Relaxed structures from a DFT study of these cases:
- interstitial Cl in Nb3Al (Pm-3n)
- Cl on Al's site in Nb3Al (Pm-3n)
- off-center Cl on Nb's site in Nb3Al (Pm-3n)

They can include metastable forms and reference structures, such as a clean host or a free molecule. Learned potentials proposed many of the starting structures, and made any amorphous part.

A periodic cell (Al54ClNb161), relaxed in r2SCAN:
216
Lattice="15.5589 0 0 0 15.5589 0 0 0 15.5589" pbc="T T T"
Al 5.17 0.001 0.02
Al 10.37 0.003 0.012
Nb 12.993 1.296 0.019
Nb 2.569 3.878 0.004
Nb 7.749 3.88 0.035
Nb 12.955 3.895 0.032
Al 10.379 5.184 -0.001
Nb 2.568 9.072 0.018
Nb 7.76 9.073 0.031
Nb 12.94 9.071 0.023
Al 5.204 10.38 0.001
Al 10.387 10.377 0.004
Nb 2.535 14.279 0.038
Nb 7.74 14.273 0.03
Nb 12.96 14.281 0.043
Nb 5.163 2.544 1.322
Nb 10.363 2.568 1.306
Nb 15.541 2.65 1.309
Nb 5.203 7.74 1.288
Nb 10.382 7.748 1.298
Nb 0.01 7.762 1.297
Nb 0.017 12.89 1.26
Nb 10.399 12.943 1.304
Nb 5.198 12.975 1.299
Nb 3.802 0.016 2.597
Nb 6.452 0.003 2.595
Nb 11.714 0.021 2.596
Nb 14.363 0.062 2.593
Al 7.771 2.578 2.595
Al 12.956 2.595 2.593
Al 2.595 2.662 2.598
Nb 9.08 5.139 2.588
Nb 14.264 5.142 2.589
Nb 1.31 5.246 2.592
Nb 3.907 5.186 2.59
Nb 6.481 5.198 2.595
Nb 11.667 5.235 2.595
Al 2.604 7.76 2.592
Al 7.791 7.769 2.593
Al 12.98 7.795 2.594
Nb 3.949 10.229 2.595
Nb 1.291 10.349 2.595
Nb 9.083 10.34 2.593
Nb 6.507 10.414 2.595
Nb 11.688 10.409 2.594
Nb 14.285 10.391 2.598
Al 2.755 12.693 2.596
Al 7.8 12.969 2.591
Al 13.008 13.009 2.596
Cl 1.255 14.778 2.559
Nb 9.071 15.538 2.593
Nb 5.169 2.586 3.869
Nb 10.364 2.619 3.883
Nb 15.538 2.679 3.881
Nb 0.014 7.807 3.889
Nb 5.209 7.793 3.897
Nb 10.385 7.811 3.888
Nb 0.023 12.918 3.93
Nb 5.204 13.016 3.886
Nb 10.398 12.997 3.882
Nb 12.995 1.291 5.125
Al 5.173 0.007 5.168
Al 10.371 -0.001 5.178
Nb 7.806 1.292 5.164
Nb 2.571 3.883 5.21
Nb 7.75 3.882 5.204
Nb 12.958 3.893 5.2
Al 0.005 5.214 5.185
Al 5.193 5.176 5.189
Al 10.379 5.183 5.184
Nb 2.638 6.487 5.176
Nb 7.82 6.478 5.163
Nb 12.991 6.502 5.16
Nb 2.569 9.075 5.199
Nb 7.758 9.075 5.211
Nb 12.941 9.072 5.219
Al 0.01 10.37 5.201
Al 5.204 10.381 5.191
Al 10.388 10.375 5.185
Nb 2.64 11.66 5.206
Nb 7.831 11.675 5.161
Nb 13.02 11.688 5.158
Nb 2.548 14.277 5.189
Nb 7.739 14.271 5.204
Nb 12.959 14.278 5.192
Al 15.508 0.026 5.33
Nb 2.636 1.328 5.255
Nb 5.15 2.562 6.483
Nb 10.359 2.559 6.476
Nb 15.535 2.612 6.484
Nb 10.377 7.749 6.48
Nb 0.002 7.77 6.492
Nb 5.189 7.753 6.491
Nb 10.372 12.943 6.473
Nb 15.551 12.947 6.491
Nb 5.166 12.964 6.473
Nb 3.874 15.533 7.744
Nb 1.296 0.033 7.827
Nb 6.477 0.039 7.789
Nb 11.663 0.038 7.768
Al 2.577 2.607 7.802
Al 7.764 2.596 7.776
Al 12.949 2.602 7.771
Nb 9.071 5.142 7.766
Nb 1.294 5.233 7.781
Nb 3.889 5.154 7.775
Nb 6.484 5.237 7.787
Nb 11.665 5.235 7.787
Nb 14.255 5.154 7.77
Al 2.597 7.788 7.782
Al 7.786 7.785 7.778
Al 12.966 7.786 7.783
Nb 3.896 10.348 7.781
Nb 9.079 10.341 7.773
Nb 14.256 10.341 7.786
Nb 1.302 10.422 7.789
Nb 6.49 10.419 7.784
Nb 11.671 10.416 7.788
Al 2.593 12.979 7.78
Al 7.777 12.974 7.775
Al 12.962 12.973 7.777
Nb 9.069 15.532 7.771
Nb 14.239 15.545 7.838
Nb 5.181 2.617 9.09
Nb 10.359 2.626 9.075
Nb 15.541 2.62 9.08
Nb 0.006 7.81 9.079
Nb 5.196 7.811 9.073
Nb 10.375 7.816 9.081
Nb 0.001 12.988 9.084
Nb 5.194 12.99 9.081
Nb 10.374 13 9.076
Nb 7.808 1.294 10.343
Nb 12.985 1.309 10.346
Nb 7.813 6.488 10.341
Nb 12.997 6.483 10.344
Nb 7.816 11.676 10.342
Nb 12.998 11.67 10.347
Al 5.17 -0.001 10.374
Al 10.363 0.004 10.374
Al 15.547 0.006 10.375
Nb 2.618 1.292 10.354
Nb 2.544 3.903 10.39
Nb 7.731 3.892 10.4
Nb 12.917 3.902 10.402
Al 5.181 5.192 10.369
Al 10.362 5.189 10.371
Al 15.551 5.195 10.37
Nb 2.63 6.489 10.351
Nb 2.549 9.087 10.396
Nb 7.744 9.079 10.403
Nb 12.919 9.084 10.404
Al 5.191 10.375 10.375
Al 10.368 10.378 10.374
Al 15.554 10.378 10.377
Nb 2.634 11.667 10.356
Nb 2.542 14.259 10.394
Nb 7.729 14.267 10.401
Nb 12.915 14.266 10.402
Nb 5.179 2.571 11.652
Nb 10.358 2.568 11.67
Nb 15.538 2.586 11.665
Nb 10.371 7.75 11.665
Nb 0.001 7.761 11.669
Nb 5.189 7.754 11.671
Nb 5.185 12.943 11.668
Nb 10.369 12.939 11.672
Nb 15.553 12.95 11.668
Nb 1.297 0.028 12.924
Al 2.579 2.601 12.939
Nb 14.237 15.543 12.907
Nb 6.476 0.038 12.962
Nb 11.663 0.037 12.986
Al 7.763 2.593 12.968
Al 12.948 2.598 12.977
Nb 3.89 5.147 12.958
Nb 9.07 5.139 12.969
Nb 14.254 5.15 12.966
Nb 1.297 5.227 12.961
Nb 6.483 5.235 12.957
Nb 11.665 5.233 12.961
Al 2.599 7.782 12.964
Al 7.785 7.783 12.965
Al 12.967 7.782 12.965
Nb 3.896 10.342 12.968
Nb 9.078 10.339 12.974
Nb 14.255 10.337 12.969
Nb 1.302 10.416 12.964
Nb 6.491 10.415 12.966
Nb 11.672 10.413 12.962
Al 2.594 12.973 12.973
Al 7.777 12.972 12.967
Al 12.963 12.97 12.972
Nb 3.875 15.529 12.998
Nb 9.069 15.53 12.971
Nb 5.153 2.598 14.262
Nb 10.358 2.615 14.269
Nb 15.537 2.644 14.256
Nb 0.009 7.811 14.255
Nb 5.196 7.806 14.255
Nb 10.38 7.813 14.266
Nb -0.001 12.982 14.261
Nb 5.178 13.003 14.276
Nb 10.377 13.003 14.274
Al 15.502 0.041 15.411
Nb 2.641 1.33 15.464
Nb 7.803 1.294 15.532
Nb 2.638 6.484 15.536
Nb 7.82 6.477 15.523
Nb 12.992 6.499 15.534
Nb 2.642 11.661 15.524
Nb 7.829 11.676 15.528
Nb 13.018 11.688 15.543
Al 0.005 5.21 15.555
Al 5.192 5.174 15.55
Al 0.009 10.366 15.552
